Relaxed surfaces of Li13Zn11N12 (P1)

Miller indices refer to the conventional cell with roughly a = 6.9 Å, b = 7.7 Å, c = 7.7 Å, alpha = 72.5°, beta = 77.1°, gamma = 63.4°. A slab's termination, or an adsorbate's site, needn't be the most stable one. Unless it was free, the lattice is the bulk crystal's, which may come from another functional.

A (011) slab (26 Li, 24 N and 22 Zn atoms), relaxed in PBEsol with the first 36 atoms held:
72
Lattice="6.8443 0 0 1.7108 8.8919 0 0 0 23.9038" pbc="T T F"
Li 5.133 0.909 9.935
Li 1.707 1.001 9.871
Li 3.42 3.948 9.907
Li 6.84 3.924 9.88
Li 1.636 6.948 9.924
Li 5.208 6.959 9.916
N 0.022 0.016 10.563
N 3.397 0.019 10.559
N 5.131 2.945 10.596
N 1.708 2.963 10.59
N 3.419 5.931 10.595
N 6.842 5.882 10.556
Zn 6.851 1.947 11.285
Zn 3.411 1.951 11.274
Zn 1.687 4.94 11.268
Zn 5.151 4.944 11.265
Zn 3.422 7.932 11.252
Li 6.842 7.902 11.275
Li 6.842 6.003 12.619
Li 8.483 8.834 12.637
Li 5.207 8.855 12.627
Li 5.13 2.95 12.673
Li 1.71 2.96 12.692
Li 3.417 5.939 12.663
N 3.42 1.972 13.377
N 6.842 1.974 13.379
N 1.709 4.936 13.371
N 5.13 4.948 13.356
N 3.416 7.882 13.365
N 6.845 7.902 13.428
Zn 1.708 0.944 14.059
Zn 5.134 0.984 14.112
Zn 3.429 3.957 14.085
Zn 6.832 3.977 14.073
Zn 1.686 6.894 14.095
Zn 5.149 6.929 14.071
Li 3.424 1.968 6.964
Li 6.836 1.97 6.963
Li 5.113 4.929 6.999
Li 1.73 4.956 6.985
Li 3.422 7.896 6.974
Li 6.84 7.893 6.997
N 1.71 0.994 7.776
N 5.13 0.979 7.802
N 6.838 3.932 7.796
N 3.424 3.953 7.822
N 1.71 6.913 7.81
N 5.131 6.913 7.811
Zn 1.713 2.965 8.429
Zn 0.006 0.002 8.46
Zn 3.412 0.006 8.46
Zn 5.126 2.933 8.463
Zn 6.842 5.904 8.46
Zn 3.422 5.95 8.492
Li 5.128 4.948 15.434
Li 3.416 7.885 15.448
Li 3.245 2.063 15.528
Li 7.018 2.071 15.518
Li 1.709 4.749 15.533
Li 6.841 7.901 15.488
N 1.707 0.942 16.225
N 3.443 3.965 16.215
N 6.818 3.964 16.212
N 5.129 0.978 16.286
N 1.705 6.907 16.279
N 5.131 6.917 16.262
Zn 0.015 0.016 16.731
Zn 3.399 0.013 16.726
Zn 5.132 2.97 16.671
Zn 3.417 5.899 16.721
Zn 6.843 5.892 16.718
Li 1.706 2.965 17.053

A (010) slab (26 Li, 24 N and 22 Zn atoms), relaxed in PBEsol with the first 26 atoms held:
72
Lattice="6.8443 0 0 -1.7105 7.4596 0 0 0 26.8722" pbc="T T F"
Zn 5.131 5.084 11.417
Zn 1.713 5.071 11.483
N -0.001 6.275 11.735
N 3.421 6.275 11.739
Li 5.133 7.443 12.023
Li 1.709 7.451 12.002
Zn -0.023 2.361 12.563
Zn 3.44 2.366 12.564
N 5.131 3.519 12.796
N 1.709 3.522 12.86
Li -0.074 4.699 13.177
Li 3.497 4.712 13.18
Zn 0.008 7.06 13.692
Zn 3.411 7.082 13.699
N -0.002 0.783 13.953
N 3.419 0.803 13.952
Li 1.707 1.978 14.235
Li 5.131 2.054 14.254
Li 5.132 4.318 14.786
Zn 1.712 4.355 14.794
N 0.023 5.518 15.068
N 3.397 5.523 15.069
Li 5.134 6.579 15.322
Li 1.707 6.688 15.348
Zn -0.025 1.537 15.899
Zn 3.439 1.579 15.909
Zn 1.7 1.178 7.239
Zn 5.137 1.21 7.238
Li 1.72 3.449 7.189
Li 5.115 3.51 7.247
N 3.413 2.223 7.311
N 0.002 2.263 7.31
Li 1.713 5.995 8.126
Zn 5.131 6.062 8.369
N -0.016 7.057 8.443
N 3.438 7.067 8.438
Li 3.424 0.685 8.759
Li -0.008 0.862 8.79
Zn 3.38 3.127 9.126
Zn 0.03 3.207 9.11
N 5.124 4.328 9.404
N 1.714 4.306 9.463
Li 3.301 5.474 9.735
Li 0.131 5.508 9.751
Zn 1.698 0.397 10.387
Zn 5.141 0.383 10.389
N 3.419 1.553 10.632
N -0.002 1.572 10.651
Li 5.135 2.749 10.828
Li 1.7 2.751 10.868
N 1.706 2.719 16.125
N 5.134 2.688 16.166
Li -0.071 3.915 16.369
Li 3.495 3.935 16.376
Zn 3.412 6.228 17.048
Zn 0.006 6.222 17.05
N 1.705 7.444 17.376
N 5.135 7.43 17.367
Li 1.707 1.128 17.508
Li 5.131 1.118 17.529
Zn 1.708 3.539 18.041
Zn 5.133 3.508 18.088
N -0.002 4.681 18.366
N 3.421 4.683 18.363
Li 1.709 5.813 18.816
Li 5.13 5.807 18.795
Zn 0.002 1.131 19.138
Zn 3.416 1.137 19.138
N 1.708 2.029 19.422
N 5.133 2.001 19.452
Li 0.022 3.362 19.92
Li 3.396 3.367 19.919

A (10-1) slab (39 Li, 36 N and 33 Zn atoms), relaxed in PBEsol with the first 36 atoms held:
108
Lattice="7.6519 0 0 -2.2961 10.0073 0 0 0 26.8732" pbc="T T F"
Li 6.115 1.413 11.509
Li 5.27 4.734 11.472
Li 4.59 8.062 11.524
N -0.759 3.336 11.787
N 6.106 6.683 11.786
N 5.35 9.995 11.805
Zn 0.778 1.904 12.072
Zn -0.03 5.296 12.061
Zn -0.748 8.602 12.086
Li 3.063 2.528 12.559
Li 2.314 5.73 12.56
Li 1.55 9.135 12.605
N 4.596 1.069 12.884
N 3.836 4.387 12.934
N 3.076 7.723 12.891
Zn 5.353 3.012 13.169
Zn 4.591 6.295 13.208
Zn 3.83 9.661 13.201
Li 0.014 3.516 13.722
Li 0.766 0.106 13.799
Li -0.783 6.912 13.801
N 1.529 2.108 14.012
N 0.768 5.445 14.009
N 0.043 8.789 13.977
Zn 3.059 0.707 14.251
Zn 2.314 4.04 14.289
Zn 1.562 7.383 14.264
Li 5.343 1.247 14.832
Li 4.592 4.55 14.854
Li 3.911 7.918 14.887
N 6.131 3.16 15.113
N 5.343 6.461 15.127
N 4.552 9.861 15.12
Zn -0.014 1.739 15.392
Zn -0.782 5.102 15.387
Li -1.531 8.426 15.401
Li 2.102 0.515 6.921
Li 1.363 3.82 6.942
Li 0.578 7.132 6.911
N 3.014 2.456 7.437
N 2.251 5.774 7.434
N 1.509 9.13 7.439
Zn 4.256 0.999 7.779
Zn 3.529 4.321 7.75
Zn 2.72 7.629 7.774
Li 6.97 1.603 8.03
Li 6.211 4.93 8.008
Li 5.422 8.276 8.012
N -0.744 6.867 8.449
N 0.78 0.176 8.466
N 0.043 3.514 8.471
Zn 0.002 8.782 8.731
Zn 1.541 2.109 8.786
Zn 0.767 5.446 8.78
Li 3.845 2.705 9.431
N 4.66 4.582 9.441
Li 3.086 5.909 9.428
Li 2.33 9.313 9.372
N 5.378 1.24 9.517
N 3.838 7.9 9.513
Zn 5.394 6.498 9.746
Zn 6.191 3.195 9.774
Zn 4.632 9.837 9.784
Li 1.531 0.334 10.407
Li -0.012 7.04 10.398
Li 0.848 3.708 10.452
N 2.292 2.248 10.72
N 1.505 5.649 10.718
N 0.782 8.96 10.707
Zn 3.796 0.887 10.974
Li 3.035 4.209 10.992
Zn 2.27 7.528 10.979
Li 1.505 5.615 16.014
Li 0.668 8.949 15.99
Li 2.269 2.268 16.05
N 3.802 0.893 16.23
N 2.291 7.547 16.23
N 3.045 4.194 16.256
Zn 4.593 2.806 16.45
Zn 3.818 6.096 16.483
Zn 3.004 9.516 16.464
Li -0.715 3.343 16.999
Li -1.495 6.753 16.958
Li -2.242 9.951 16.951
N 0.741 1.92 17.397
N -0.039 5.279 17.39
N -0.781 8.592 17.501
Zn 2.225 0.498 17.847
Zn 1.451 3.87 17.837
Zn 0.72 7.193 17.784
Li 3.02 7.725 18.078
Li 4.445 1.207 18.182
Li 3.745 4.15 18.199
N 5.403 2.992 18.411
Zn 6.757 1.541 18.491
Zn 5.963 4.886 18.472
N 4.622 6.342 18.465
N 3.855 9.654 18.457
Zn 5.241 8.231 18.559
N 3.158 0.705 19.596
N 2.35 4.091 19.597
Zn 3.016 5.929 19.603
N 1.652 7.397 19.56
Zn 2.235 9.322 19.621
Li 0.028 8.767 19.714
Li 1.819 2.179 19.78
Li 0.797 5.48 19.815
Li 4.026 2.656 19.962
